Relaxed structures from a DFT study of TaCl5 adsorbed on chlorinated rutile TiO2(110), with 2.6 terminal Cl and 2.6 bridging Cl per nm²

They can include metastable forms and reference structures, such as a clean host or a free molecule. Learned potentials proposed many of the starting structures, and made any amorphous part.

A slab (Cl11H12O75TaTi36), relaxed in r2SCAN+rVV10 with the first 54 atoms held:
135
Lattice="10.9719 0 0 3.3121 10.4601 0 0 0 32" pbc="T T F"
H 0.694 0.504 5
H 3.074 2.247 5
H 5.455 3.991 5
H 7.835 5.734 5
H 10.216 7.477 5
H 12.597 9.221 5
H 6.2 1.511 5.433
O 2.484 1.582 5.391
O 4.865 3.325 5.391
H 8.581 3.255 5.433
H 10.962 4.998 5.433
O 7.245 5.068 5.391
H 2.371 6.741 5.433
O 9.626 6.812 5.391
H 4.751 8.485 5.433
O 12.007 8.555 5.391
H 7.132 10.228 5.433
O 3.415 10.299 5.391
O 6.676 0.872 6.001
O 9.057 2.615 6.001
O 11.438 4.358 6.001
O 2.846 6.102 6.001
O 5.227 7.845 6.001
O 7.608 9.588 6.001
Ti 0 0 7.27
Ti 5.486 0 7.27
O 9.032 0.152 7.27
O 4.321 1.591 7.27
Ti 2.381 1.743 7.27
Ti 7.867 1.743 7.27
O 11.413 1.895 7.27
O 6.701 3.335 7.27
Ti 4.761 3.487 7.27
Ti 10.247 3.487 7.27
O 2.821 3.639 7.27
O 9.082 5.078 7.27
Ti 1.656 5.23 7.27
Ti 7.142 5.23 7.27
O 5.202 5.382 7.27
O 11.463 6.821 7.27
Ti 4.037 6.973 7.27
Ti 9.523 6.973 7.27
O 7.583 7.125 7.27
O 2.871 8.565 7.27
Ti 6.417 8.717 7.27
Ti 11.903 8.717 7.27
O 9.963 8.869 7.27
O 5.252 10.308 7.27
O 6.676 0.872 8.538
O 9.057 2.615 8.538
O 11.438 4.358 8.538
O 2.846 6.102 8.538
O 5.227 7.845 8.538
O 7.608 9.588 8.538
O 2.422 1.745 9.296
O 4.766 3.457 9.294
O 7.166 5.216 9.272
O 9.558 6.978 9.296
O 11.905 8.698 9.297
O 3.332 10.451 9.274
Ti 8.357 6.097 10.419
Ti 13.113 9.572 10.42
O 8.629 0.709 10.529
Ti 1.294 0.911 10.476
O 10.999 2.45 10.525
O 7.136 2.751 10.544
O 2.419 4.202 10.536
Ti 5.892 4.295 10.471
O 9.505 4.495 10.539
O 4.803 5.945 10.521
O 11.891 6.249 10.538
O 7.19 7.685 10.526
O 3.301 7.993 10.537
O 9.567 9.433 10.546
Ti 7.62 9.571 10.537
O 5.689 9.729 10.536
Ti 6.685 0.86 10.568
O 4.765 1.008 10.572
Ti 9.079 2.605 10.556
Ti 11.459 4.346 10.593
Ti 2.865 6.088 10.557
Ti 10.741 7.826 10.612
Ti 3.586 2.611 10.725
Ti 5.239 7.831 10.655
O 2.378 1.717 11.835
O 4.798 3.499 11.834
O 7.166 5.228 11.764
O 9.535 6.962 11.843
O 11.921 8.72 11.85
O 3.315 10.451 11.771
O 11.467 4.352 12.49
O 2.86 6.091 12.489
O 5.248 7.835 12.537
O 7.613 9.561 12.509
O 6.714 0.865 12.573
O 9.069 2.587 12.553
Ti 7.152 5.222 13.534
Ti 3.338 10.447 13.542
Ti 7.882 1.758 13.681
O 11.415 1.856 13.817
O 6.747 3.346 13.832
O 9.079 5.058 13.795
O 5.26 5.391 13.792
O 11.465 6.836 13.847
Ti 3.936 6.904 13.806
Ti 9.566 6.934 13.766
O 7.583 7.078 13.834
O 2.898 8.585 13.818
Ti 6.489 8.717 13.832
Ti 11.897 8.736 13.769
O 5.226 10.271 13.817
O 9.07 0.152 13.856
O 4.336 1.597 13.866
O 2.857 3.593 13.86
Ti 10.402 3.56 13.853
Ti 1.708 5.21 13.947
O 9.985 8.846 13.854
Ti 8.687 10.405 13.885
Ti 2.382 1.708 14.048
Ti 4.779 3.515 14.037
O 11.481 4.353 15.015
O 2.878 6.089 15.002
O 7.595 9.56 15.005
Cl 6.664 0.85 15.616
Cl 9.119 2.647 15.638
Cl 5.234 7.822 15.664
Cl 2.254 1.603 16.248
Cl 4.882 3.694 16.238
Cl 9.374 6.753 16.25
Cl 12.113 8.749 16.284
Cl 12.211 5.755 17.717
Ta 10.855 7.563 18.155
Cl 9.413 9.372 18.194
Cl 9.569 6.378 19.6
Cl 12.304 8.508 19.618

A slab (Cl11H12O75TaTi36), relaxed in r2SCAN+rVV10 with the first 54 atoms held:
135
Lattice="10.9719 0 0 3.3121 10.4601 0 0 0 32" pbc="T T F"
H 0.694 0.504 5
H 3.074 2.247 5
H 5.455 3.991 5
H 7.835 5.734 5
H 10.216 7.477 5
H 12.597 9.221 5
H 6.2 1.511 5.433
O 2.484 1.582 5.391
O 4.865 3.325 5.391
H 8.581 3.255 5.433
H 10.962 4.998 5.433
O 7.245 5.068 5.391
H 2.371 6.741 5.433
O 9.626 6.812 5.391
H 4.751 8.485 5.433
O 12.007 8.555 5.391
H 7.132 10.228 5.433
O 3.415 10.299 5.391
O 6.676 0.872 6.001
O 9.057 2.615 6.001
O 11.438 4.358 6.001
O 2.846 6.102 6.001
O 5.227 7.845 6.001
O 7.608 9.588 6.001
Ti 0 0 7.27
Ti 5.486 0 7.27
O 9.032 0.152 7.27
O 4.321 1.591 7.27
Ti 2.381 1.743 7.27
Ti 7.867 1.743 7.27
O 11.413 1.895 7.27
O 6.701 3.335 7.27
Ti 4.761 3.487 7.27
Ti 10.247 3.487 7.27
O 2.821 3.639 7.27
O 9.082 5.078 7.27
Ti 1.656 5.23 7.27
Ti 7.142 5.23 7.27
O 5.202 5.382 7.27
O 11.463 6.821 7.27
Ti 4.037 6.973 7.27
Ti 9.523 6.973 7.27
O 7.583 7.125 7.27
O 2.871 8.565 7.27
Ti 6.417 8.717 7.27
Ti 11.903 8.717 7.27
O 9.963 8.869 7.27
O 5.252 10.308 7.27
O 6.676 0.872 8.538
O 9.057 2.615 8.538
O 11.438 4.358 8.538
O 2.846 6.102 8.538
O 5.227 7.845 8.538
O 7.608 9.588 8.538
O 2.41 1.737 9.305
O 4.763 3.453 9.287
O 7.166 5.217 9.268
O 9.556 6.973 9.284
O 11.918 8.708 9.289
O 3.341 10.455 9.28
Ti 5.912 4.308 10.435
Ti 13.115 9.578 10.398
O 8.629 0.708 10.533
Ti 1.285 0.917 10.511
O 11 2.45 10.533
Ti 9.074 2.618 10.547
O 7.14 2.75 10.547
O 2.418 4.201 10.533
O 9.505 4.487 10.543
O 4.801 5.946 10.52
Ti 2.857 6.094 10.539
Ti 8.369 6.122 10.472
O 11.893 6.245 10.533
O 7.182 7.689 10.524
O 3.3 7.991 10.535
O 9.566 9.436 10.542
Ti 7.614 9.589 10.52
O 5.69 9.731 10.544
Ti 6.698 0.847 10.579
O 4.765 1.007 10.57
Ti 11.464 4.342 10.595
Ti 5.237 7.831 10.64
Ti 10.686 7.788 10.618
Ti 3.596 2.616 10.718
O 4.802 3.502 11.821
O 7.166 5.219 11.752
O 9.524 6.968 11.809
O 11.924 8.714 11.834
O 3.309 10.454 11.812
O 2.389 1.721 11.85
O 11.47 4.343 12.498
O 2.842 6.091 12.48
O 5.232 7.847 12.536
O 7.621 9.568 12.509
O 6.722 0.854 12.58
O 9.087 2.564 12.566
Ti 7.17 5.223 13.52
Ti 3.334 10.445 13.607
Ti 7.902 1.741 13.682
Ti 11.908 8.699 13.658
O 4.379 1.601 13.849
O 6.755 3.337 13.796
O 2.874 3.601 13.841
O 9.085 5.069 13.782
O 5.268 5.402 13.752
Ti 3.942 6.875 13.762
O 7.556 7.083 13.805
O 2.887 8.566 13.829
Ti 6.489 8.751 13.777
O 5.234 10.276 13.843
O 9.046 0.123 13.883
O 11.431 1.865 13.872
Ti 10.408 3.564 13.858
O 11.453 6.827 13.857
O 9.999 8.847 13.874
Ti 8.711 10.391 13.911
Ti 2.411 1.736 14.031
Ti 4.809 3.508 13.991
Ti 1.698 5.217 13.953
Ti 9.526 6.943 14.029
O 11.479 4.36 15.033
O 2.896 6.07 14.992
O 7.585 9.551 14.998
Cl 9.048 2.731 15.634
Cl 6.686 0.785 15.669
Cl 5.215 7.787 15.687
Cl 2.506 1.715 16.237
Cl 4.992 3.755 16.198
Cl 9.303 6.849 16.237
Cl 10.869 0.111 16.437
Cl 12.201 8.199 16.458
Ta 3.079 8.725 17.847
Cl 3.357 6.507 18.218
Cl 5.108 9.3 18.722
Cl 12.8 9.421 19.559
